Relaxed structures from a DFT study of S on N's site at the threading edge (a-type) dislocation in GaN (P63mc)

They can include metastable forms and reference structures, such as a clean host or a free molecule. Learned potentials proposed many of the starting structures, and made any amorphous part.

The defect in the dipole's cell (Ga340N339S, charge +1), relaxed in r2SCAN:
680
Lattice="27.1054 0 -0.0001 1.511 27.6512 -0.0001 0 0 10.3674" pbc="T T T"
Ga 12.808 1.784 -0.001
Ga 7.862 4.758 -0.001
Ga 17.973 9.801 0.002
Ga 21.076 9.765 0.002
Ga 24.17 9.84 0.001
Ga 14.908 9.94 0.001
Ga 11.894 10.132 0
Ga 19.52 12.53 0.006
Ga 22.589 12.547 0.004
Ga 16.49 12.679 0.005
Ga 25.6 12.749 -0.001
Ga 13.499 12.896 0.002
Ga 10.526 13.125 -0.001
Ga 21.056 15.219 0.004
Ga 18.033 15.381 0.009
Ga 24.047 15.436 0.002
Ga 15.072 15.663 0.007
Ga 12.076 15.864 0.004
Ga 2.905 15.971 -0.001
Ga 9.047 16.015 0.002
Ga 5.973 16.055 -0.001
Ga 22.482 18.04 0.019
Ga 16.72 18.415 0.02
Ga 25.366 18.47 0.002
Ga 13.689 18.606 0.01
Ga 1.292 18.682 0.002
Ga 10.619 18.749 0.004
Ga 4.387 18.797 0.001
Ga 7.509 18.817 0.001
Ga 23.369 21.159 0.01
Ga 15.501 21.309 0.007
Ga 26.556 21.342 0
Ga 2.675 21.493 -0.001
Ga 9.111 21.547 0.001
Ga 12.314 21.457 0.003
Ga 5.897 21.562 -0.001
Ga 21.031 23.71 0.018
Ga 24.563 23.93 0.005
Ga 17.468 23.981 0.008
Ga 14.117 24.098 0.004
Ga 27.96 24.11 0
Ga 10.796 24.237 0.001
Ga 7.503 24.291 -0.001
Ga 19.341 26.507 0.002
Ga 22.721 26.499 0.001
Ga 15.916 26.695 0.004
Ga 26.145 26.672 0.002
Ga 2.445 26.848 0
Ga 12.54 26.852 0.001
Ga 19.618 17.906 0.092
Ga 18.553 21.322 0.095
N 2.093 7.358 1.949
N 5.212 7.797 1.948
N 6.78 7.809 1.949
N 17.977 9.813 1.947
N 21.078 9.775 1.945
N 24.172 9.853 1.943
N 14.906 9.954 1.948
N 27.212 10.05 1.941
N 11.878 10.149 1.945
N 3.035 10.375 1.921
N 8.943 10.422 1.922
N 5.988 10.651 1.897
N 19.527 12.555 1.941
N 22.576 12.574 1.937
N 16.503 12.701 1.945
N 25.584 12.77 1.938
N 13.51 12.918 1.946
N 1.438 13.065 1.934
N 10.534 13.139 1.938
N 4.439 13.294 1.927
N 7.528 13.316 1.928
N 21.04 15.281 1.922
N 18.044 15.419 1.94
N 24.026 15.466 1.933
N 26.977 15.78 1.938
N 12.089 15.883 1.946
N 2.889 15.99 1.937
N 9.059 16.034 1.94
N 5.972 16.071 1.938
N 22.486 18.117 1.918
N 25.369 18.493 1.937
N 1.291 18.696 1.942
N 4.387 18.804 1.944
N 7.511 18.824 1.945
N 10.622 18.761 1.947
N 23.473 21.167 1.941
N 19.519 1.531 1.964
N 16.188 1.591 1.964
N 22.855 1.572 1.964
N 26.249 1.725 1.963
N 12.81 1.754 1.964
N 2.558 1.911 1.965
N 9.416 1.931 1.966
N 5.992 2.091 1.972
N 17.88 4.278 1.959
N 21.163 4.262 1.958
N 24.471 4.332 1.959
N 14.583 4.374 1.96
N 0.729 4.493 1.961
N 11.238 4.54 1.962
N 4.167 4.707 1.97
N 7.815 4.73 1.971
N 19.524 7.007 1.953
N 22.733 7.027 1.952
N 16.322 7.074 1.954
N 25.955 7.14 1.952
N 13.119 7.215 1.955
N 9.89 7.417 1.951
N 15.085 15.687 1.951
N 19.564 18.076 1.968
N 16.691 18.44 1.952
N 13.681 18.626 1.951
N 18.548 21.176 1.992
N 15.472 21.307 1.956
N 26.591 21.343 1.95
N 2.686 21.487 1.951
N 9.11 21.542 1.953
N 12.305 21.455 1.955
N 5.9 21.555 1.952
N 21.023 23.638 1.986
N 17.495 23.904 1.971
N 24.56 23.899 1.968
N 14.125 24.072 1.965
N 27.959 24.084 1.96
N 4.199 24.227 1.959
N 10.802 24.218 1.961
N 7.505 24.273 1.96
N 19.345 26.463 1.972
N 22.712 26.459 1.971
N 15.928 26.649 1.967
N 26.14 26.636 1.965
N 2.442 26.815 1.963
N 12.546 26.823 1.964
N 5.829 26.971 1.965
N 9.175 26.973 1.966
Ga 19.9 19.933 2.479
Ga 22.145 19.944 2.496
Ga 17.847 0.682 2.592
Ga 21.192 0.676 2.591
Ga 14.462 0.841 2.593
Ga 24.586 0.826 2.592
Ga 0.888 1.003 2.592
Ga 11.076 1.013 2.593
Ga 4.306 1.175 2.59
Ga 7.675 1.179 2.59
Ga 16.214 3.443 2.591
Ga 19.519 3.382 2.591
Ga 22.83 3.422 2.59
Ga 12.875 3.596 2.591
Ga 26.186 3.565 2.59
Ga 2.483 3.752 2.595
Ga 9.494 3.775 2.595
Ga 5.993 3.97 2.595
Ga 17.907 6.122 2.592
Ga 21.135 6.105 2.591
Ga 14.683 6.219 2.591
Ga 24.374 6.173 2.59
Ga 0.53 6.33 2.588
Ga 11.445 6.382 2.59
Ga 3.819 6.531 2.589
Ga 8.173 6.556 2.592
Ga 19.519 8.843 2.595
Ga 16.4 8.914 2.596
Ga 22.652 8.862 2.594
Ga 25.76 8.974 2.594
Ga 13.321 9.057 2.595
Ga 1.703 9.183 2.594
Ga 10.29 9.249 2.595
Ga 4.612 9.553 2.586
Ga 7.378 9.571 2.587
Ga 17.978 11.641 2.598
Ga 21.06 11.599 2.595
Ga 24.137 11.68 2.593
Ga 14.941 11.794 2.596
Ga 27.158 11.889 2.59
Ga 11.945 11.998 2.593
Ga 3.011 12.195 2.589
Ga 8.973 12.242 2.59
Ga 5.99 12.406 2.589
Ga 19.512 14.365 2.598
Ga 22.583 14.383 2.594
Ga 16.491 14.527 2.6
Ga 25.592 14.597 2.59
Ga 13.52 14.764 2.595
Ga 1.445 14.894 2.589
Ga 10.528 14.969 2.593
Ga 4.451 15.097 2.591
Ga 7.508 15.119 2.592
Ga 21.051 17.063 2.598
Ga 18.028 17.224 2.617
Ga 24.03 17.28 2.589
Ga 15.117 17.529 2.6
Ga 26.95 17.614 2.59
Ga 12.108 17.718 2.596
Ga 2.869 17.811 2.591
Ga 5.955 17.89 2.591
Ga 9.05 17.856 2.593
Ga 16.938 20.256 2.618
Ga 25.103 20.307 2.592
Ga 1.131 20.518 2.588
Ga 13.836 20.457 2.596
Ga 4.314 20.63 2.589
Ga 10.682 20.591 2.592
Ga 7.503 20.652 2.59
Ga 22.914 22.937 2.593
Ga 19.149 22.958 2.612
Ga 15.743 23.133 2.593
Ga 26.327 23.16 2.586
Ga 2.567 23.315 2.587
Ga 12.42 23.287 2.591
Ga 5.865 23.388 2.589
Ga 9.138 23.377 2.59
Ga 21.03 25.556 2.592
Ga 17.585 25.742 2.597
Ga 24.475 25.735 2.593
Ga 14.193 25.909 2.593
Ga 27.888 25.916 2.591
Ga 4.168 26.067 2.59
Ga 7.502 26.117 2.59
Ga 10.829 26.06 2.591
N 17.911 6.127 4.545
N 21.127 6.111 4.544
N 14.708 6.218 4.543
N 24.349 6.179 4.542
N 0.448 6.321 4.538
N 11.532 6.368 4.54
N 3.562 6.49 4.518
N 8.438 6.513 4.52
N 19.516 8.84 4.539
N 16.403 8.905 4.539
N 22.644 8.859 4.537
N 13.34 9.043 4.537
N 25.744 8.964 4.533
N 1.665 9.164 4.528
N 10.333 9.226 4.531
N 4.541 9.538 4.498
N 7.455 9.556 4.499
N 17.968 11.629 4.536
N 21.058 11.591 4.534
N 24.144 11.667 4.531
N 14.937 11.781 4.538
N 27.163 11.876 4.53
N 11.943 11.98 4.536
N 3.007 12.19 4.52
N 8.98 12.236 4.522
N 5.992 12.371 4.509
N 19.5 14.345 4.53
N 22.592 14.363 4.525
N 16.491 14.523 4.538
N 25.597 14.591 4.527
N 13.517 14.748 4.54
N 1.45 14.886 4.528
N 10.524 14.959 4.533
N 4.457 15.081 4.525
N 7.502 15.104 4.527
N 21.047 16.998 4.504
N 18.067 17.234 4.536
N 24.001 17.282 4.515
N 15.145 17.52 4.546
N 26.929 17.607 4.533
N 12.118 17.71 4.542
N 2.862 17.804 4.534
N 9.049 17.849 4.537
N 5.952 17.885 4.535
N 21.815 19.865 4.538
N 24.946 20.3 4.543
N 28.186 20.519 4.544
N 4.297 20.634 4.544
N 10.699 20.591 4.548
N 7.502 20.656 4.544
N 5.862 23.402 4.55
N 17.843 0.699 4.559
N 21.194 0.697 4.558
N 14.465 0.86 4.556
N 24.583 0.852 4.555
N 0.886 1.03 4.556
N 11.08 1.034 4.557
N 4.311 1.207 4.56
N 7.672 1.208 4.561
N 19.518 3.396 4.552
N 22.827 3.44 4.551
N 16.215 3.457 4.552
N 12.885 3.609 4.552
N 26.176 3.584 4.551
N 2.469 3.766 4.558
N 9.509 3.784 4.559
N 5.994 4.029 4.571
N 20.236 19.857 4.55
N 17.11 20.249 4.56
N 13.895 20.454 4.555
N 19.196 22.961 4.57
N 22.859 22.959 4.563
N 15.773 23.134 4.561
N 26.3 23.171 4.554
N 2.557 23.331 4.551
N 12.432 23.297 4.555
N 9.141 23.389 4.551
N 21.029 25.578 4.57
N 17.594 25.753 4.563
N 24.467 25.756 4.56
N 14.199 25.926 4.557
N 27.883 25.941 4.555
N 4.169 26.093 4.555
N 7.503 26.137 4.554
N 10.828 26.082 4.557
Ga 4.886 7.714 5.083
Ga 7.111 7.732 5.085
Ga 18.811 21.14 5.142
Ga 16.184 1.618 5.183
Ga 19.519 1.556 5.182
Ga 22.86 1.603 5.182
Ga 12.811 1.778 5.183
Ga 26.248 1.755 5.182
Ga 2.555 1.937 5.182
Ga 9.42 1.953 5.182
Ga 5.992 2.126 5.179
Ga 17.88 4.293 5.181
Ga 21.162 4.279 5.18
Ga 14.588 4.389 5.179
Ga 24.465 4.351 5.178
Ga 0.711 4.508 5.176
Ga 11.257 4.551 5.176
Ga 4.121 4.736 5.182
Ga 7.863 4.757 5.183
Ga 19.522 7.011 5.181
Ga 22.72 7.031 5.18
Ga 16.332 7.074 5.181
Ga 25.912 7.141 5.177
Ga 13.164 7.211 5.178
Ga 1.947 7.349 5.177
Ga 10.041 7.405 5.178
Ga 17.973 9.802 5.186
Ga 21.075 9.766 5.185
Ga 24.169 9.843 5.184
Ga 14.909 9.942 5.185
Ga 27.198 10.039 5.182
Ga 11.895 10.132 5.184
Ga 3.015 10.373 5.176
Ga 8.968 10.418 5.177
Ga 5.991 10.575 5.164
Ga 19.52 12.534 5.189
Ga 22.585 12.553 5.186
Ga 16.494 12.686 5.188
Ga 25.595 12.756 5.182
Ga 13.5 12.896 5.186
Ga 1.449 13.053 5.18
Ga 10.527 13.125 5.183
Ga 4.455 13.265 5.179
Ga 7.515 13.287 5.181
Ga 21.043 15.238 5.194
Ga 18.049 15.406 5.198
Ga 24.028 15.454 5.182
Ga 15.076 15.663 5.191
Ga 26.988 15.762 5.182
Ga 12.078 15.864 5.188
Ga 2.901 15.972 5.183
Ga 9.047 16.016 5.185
Ga 5.972 16.056 5.183
Ga 19.644 18.07 5.156
Ga 22.426 18.099 5.172
Ga 16.722 18.414 5.208
Ga 25.34 18.473 5.187
Ga 13.693 18.608 5.193
Ga 1.28 18.682 5.185
Ga 10.62 18.749 5.188
Ga 4.382 18.796 5.184
Ga 7.507 18.817 5.185
Ga 23.233 21.141 5.168
Ga 15.553 21.298 5.194
Ga 26.515 21.337 5.179
Ga 2.662 21.491 5.181
Ga 9.113 21.546 5.184
Ga 12.327 21.454 5.187
Ga 5.894 21.561 5.183
Ga 21.034 23.706 5.198
Ga 17.505 23.917 5.194
Ga 24.553 23.92 5.19
Ga 14.129 24.088 5.186
Ga 27.954 24.105 5.183
Ga 4.199 24.247 5.182
Ga 10.8 24.235 5.184
Ga 7.503 24.289 5.183
Ga 19.341 26.5 5.185
Ga 22.72 26.498 5.184
Ga 15.927 26.676 5.186
Ga 26.143 26.669 5.185
Ga 2.444 26.846 5.183
Ga 12.543 26.848 5.184
Ga 5.833 26.998 5.182
Ga 9.17 26.998 5.182
N 19.519 1.531 7.147
N 16.189 1.59 7.149
N 22.855 1.572 7.148
N 26.249 1.725 7.146
N 12.811 1.754 7.147
N 2.559 1.911 7.149
N 9.417 1.931 7.15
N 17.88 4.278 7.142
N 21.163 4.262 7.142
N 24.471 4.332 7.142
N 14.584 4.373 7.144
N 0.729 4.493 7.145
N 11.238 4.54 7.146
N 19.524 7.007 7.137
N 22.733 7.027 7.136
N 16.322 7.074 7.137
N 25.955 7.14 7.136
N 13.119 7.215 7.138
N 2.093 7.358 7.133
N 9.891 7.417 7.135
N 5.212 7.797 7.132
N 6.78 7.809 7.133
N 17.977 9.814 7.131
N 21.078 9.775 7.129
N 24.172 9.852 7.127
N 14.906 9.956 7.132
N 27.213 10.049 7.124
N 11.879 10.149 7.128
N 3.036 10.375 7.104
N 8.943 10.422 7.106
N 5.989 10.651 7.081
N 19.527 12.556 7.124
N 22.577 12.573 7.12
N 16.505 12.705 7.129
N 25.586 12.767 7.12
N 13.511 12.92 7.13
N 1.438 13.065 7.118
N 10.535 13.139 7.122
N 4.44 13.294 7.11
N 7.528 13.317 7.111
N 21.041 15.283 7.115
N 18.052 15.43 7.129
N 24.031 15.459 7.113
N 15.087 15.69 7.135
N 26.979 15.78 7.122
N 12.09 15.884 7.129
N 2.89 15.99 7.121
N 9.06 16.034 7.124
N 5.973 16.071 7.122
N 19.585 18.099 7.077
N 22.502 18.097 7.088
N 16.7 18.447 7.146
N 25.375 18.494 7.123
N 13.687 18.625 7.135
N 1.294 18.696 7.124
N 4.389 18.804 7.127
N 7.513 18.824 7.129
N 10.624 18.761 7.131
N 18.587 21.171 7.088
N 23.493 21.178 7.1
N 15.489 21.307 7.144
N 26.6 21.347 7.127
N 2.689 21.488 7.133
N 9.113 21.542 7.137
N 12.311 21.454 7.139
N 5.902 21.555 7.135
N 14.125 24.071 7.147
N 27.961 24.085 7.144
N 4.2 24.227 7.143
N 10.802 24.217 7.145
N 7.505 24.273 7.143
N 15.928 26.648 7.149
N 26.14 26.636 7.149
N 2.443 26.816 7.146
N 12.546 26.822 7.148
N 5.829 26.971 7.148
N 9.175 26.973 7.149
N 5.992 2.091 7.156
N 4.167 4.707 7.153
N 7.815 4.73 7.154
N 21.024 23.632 7.177
N 17.495 23.899 7.156
N 24.561 23.9 7.154
N 19.346 26.462 7.156
N 22.711 26.458 7.155
Ga 19.958 19.951 7.443
Ga 22.211 19.917 7.623
Ga 17.847 0.681 7.775
Ga 21.191 0.675 7.774
Ga 14.462 0.841 7.775
Ga 24.586 0.826 7.775
Ga 0.889 1.003 7.776
Ga 11.077 1.013 7.776
Ga 4.307 1.175 7.773
Ga 7.676 1.179 7.773
Ga 16.214 3.442 7.774
Ga 19.519 3.382 7.774
Ga 22.83 3.422 7.774
Ga 12.875 3.596 7.774
Ga 26.186 3.565 7.774
Ga 2.483 3.752 7.778
Ga 9.494 3.775 7.778
Ga 5.993 3.97 7.779
Ga 17.907 6.122 7.775
Ga 21.135 6.105 7.775
Ga 14.683 6.219 7.774
Ga 24.374 6.173 7.773
Ga 0.53 6.329 7.772
Ga 11.446 6.382 7.773
Ga 3.82 6.531 7.773
Ga 8.173 6.556 7.775
Ga 19.519 8.844 7.778
Ga 16.4 8.914 7.779
Ga 22.652 8.862 7.777
Ga 25.761 8.974 7.777
Ga 13.322 9.058 7.779
Ga 1.704 9.182 7.777
Ga 10.29 9.249 7.779
Ga 4.612 9.552 7.77
Ga 7.379 9.571 7.77
Ga 17.978 11.642 7.78
Ga 21.06 11.599 7.778
Ga 24.138 11.68 7.776
Ga 14.943 11.796 7.779
Ga 27.159 11.887 7.773
Ga 11.945 11.999 7.776
Ga 3.012 12.194 7.772
Ga 8.974 12.242 7.774
Ga 5.99 12.406 7.772
Ga 19.513 14.365 7.78
Ga 22.586 14.383 7.774
Ga 16.495 14.534 7.779
Ga 25.597 14.593 7.771
Ga 13.522 14.766 7.778
Ga 1.447 14.894 7.773
Ga 10.529 14.969 7.776
Ga 4.452 15.096 7.775
Ga 7.509 15.119 7.776
Ga 21.044 17.075 7.756
Ga 18.062 17.248 7.772
Ga 24.041 17.268 7.766
Ga 15.126 17.533 7.785
Ga 26.956 17.613 7.773
Ga 12.112 17.719 7.778
Ga 2.872 17.811 7.774
Ga 5.957 17.89 7.775
Ga 9.052 17.857 7.776
Ga 16.984 20.275 7.766
Ga 25.12 20.313 7.764
Ga 1.137 20.519 7.768
Ga 13.847 20.457 7.771
Ga 4.316 20.63 7.771
Ga 10.685 20.591 7.773
Ga 7.505 20.652 7.773
Ga 19.136 22.937 7.774
Ga 22.92 22.933 7.779
Ga 15.743 23.135 7.772
Ga 26.33 23.161 7.769
Ga 2.569 23.316 7.771
Ga 12.421 23.287 7.773
Ga 5.865 23.388 7.772
Ga 9.139 23.377 7.773
Ga 21.029 25.55 7.775
Ga 17.585 25.741 7.771
Ga 24.475 25.736 7.774
Ga 14.193 25.909 7.775
Ga 27.889 25.917 7.774
Ga 4.168 26.067 7.773
Ga 7.503 26.117 7.773
Ga 10.829 26.06 7.774
N 17.845 0.704 9.742
N 21.193 0.697 9.742
N 14.46 0.872 9.738
N 24.584 0.854 9.738
N 0.886 1.032 9.739
N 11.078 1.037 9.74
N 4.311 1.208 9.744
N 7.671 1.209 9.744
N 19.518 3.397 9.735
N 22.827 3.441 9.735
N 16.215 3.459 9.735
N 12.883 3.613 9.735
N 26.176 3.584 9.734
N 2.469 3.767 9.742
N 9.508 3.786 9.743
N 17.911 6.127 9.728
N 21.128 6.112 9.728
N 14.708 6.219 9.727
N 24.349 6.178 9.726
N 0.449 6.321 9.722
N 11.531 6.369 9.723
N 3.563 6.489 9.702
N 8.437 6.513 9.703
N 19.516 8.84 9.722
N 16.402 8.905 9.722
N 22.645 8.858 9.72
N 13.339 9.042 9.72
N 25.745 8.963 9.717
N 1.666 9.162 9.712
N 10.333 9.226 9.715
N 4.541 9.537 9.682
N 7.455 9.556 9.683
N 17.968 11.628 9.719
N 21.059 11.59 9.717
N 24.148 11.664 9.714
N 14.934 11.778 9.72
N 27.167 11.872 9.713
N 11.943 11.98 9.72
N 3.009 12.189 9.703
N 8.98 12.236 9.706
N 5.992 12.37 9.692
N 19.502 14.344 9.713
N 22.605 14.355 9.706
N 16.479 14.513 9.717
N 25.611 14.579 9.71
N 13.515 14.749 9.723
N 1.456 14.883 9.711
N 10.523 14.959 9.717
N 4.46 15.08 9.709
N 7.503 15.103 9.71
N 21.065 16.999 9.685
N 18.056 17.219 9.707
N 24.039 17.258 9.695
N 15.144 17.523 9.73
N 26.947 17.603 9.715
N 12.116 17.709 9.725
N 2.87 17.802 9.717
N 9.05 17.848 9.721
N 5.955 17.884 9.718
N 22.084 19.845 9.688
N 17.079 20.271 9.737
N 25.02 20.303 9.722
N 13.876 20.452 9.732
N 28.21 20.519 9.726
N 4.305 20.634 9.726
N 10.693 20.591 9.73
N 7.503 20.656 9.727
N 15.758 23.145 9.746
N 26.309 23.174 9.739
N 2.561 23.333 9.735
N 12.427 23.299 9.738
N 5.863 23.403 9.733
N 9.14 23.389 9.735
N 17.581 25.791 9.738
N 24.468 25.76 9.742
N 14.195 25.933 9.74
N 27.885 25.944 9.738
N 4.17 26.094 9.739
N 7.502 26.138 9.738
N 10.826 26.083 9.74
N 5.994 4.03 9.755
S 20.367 19.985 9.823
N 22.873 22.946 9.752
N 19.136 23.012 9.752
N 21.028 25.576 9.752
Ga 4.886 7.713 10.266
Ga 7.111 7.732 10.268
Ga 5.991 10.574 10.348
Ga 16.184 1.621 10.366
Ga 19.52 1.558 10.366
Ga 22.86 1.604 10.366
Ga 26.249 1.756 10.366
Ga 2.555 1.938 10.365
Ga 9.419 1.954 10.366
Ga 5.992 2.126 10.363
Ga 17.88 4.294 10.364
Ga 21.162 4.28 10.364
Ga 14.588 4.39 10.362
Ga 24.466 4.351 10.362
Ga 0.711 4.508 10.36
Ga 11.256 4.553 10.36
Ga 4.121 4.736 10.366
Ga 19.522 7.01 10.365
Ga 22.721 7.031 10.364
Ga 16.332 7.074 10.364
Ga 25.912 7.14 10.361
Ga 13.164 7.211 10.362
Ga 1.948 7.348 10.361
Ga 10.04 7.405 10.362
Ga 27.2 10.036 10.366
Ga 3.015 10.372 10.36
Ga 8.968 10.418 10.361
Ga 1.451 13.051 10.363
Ga 4.456 13.264 10.363
Ga 7.516 13.286 10.364
Ga 26.996 15.759 10.365
Ga 4.201 24.249 10.366
Ga 5.833 26.999 10.365
Ga 9.169 26.999 10.366
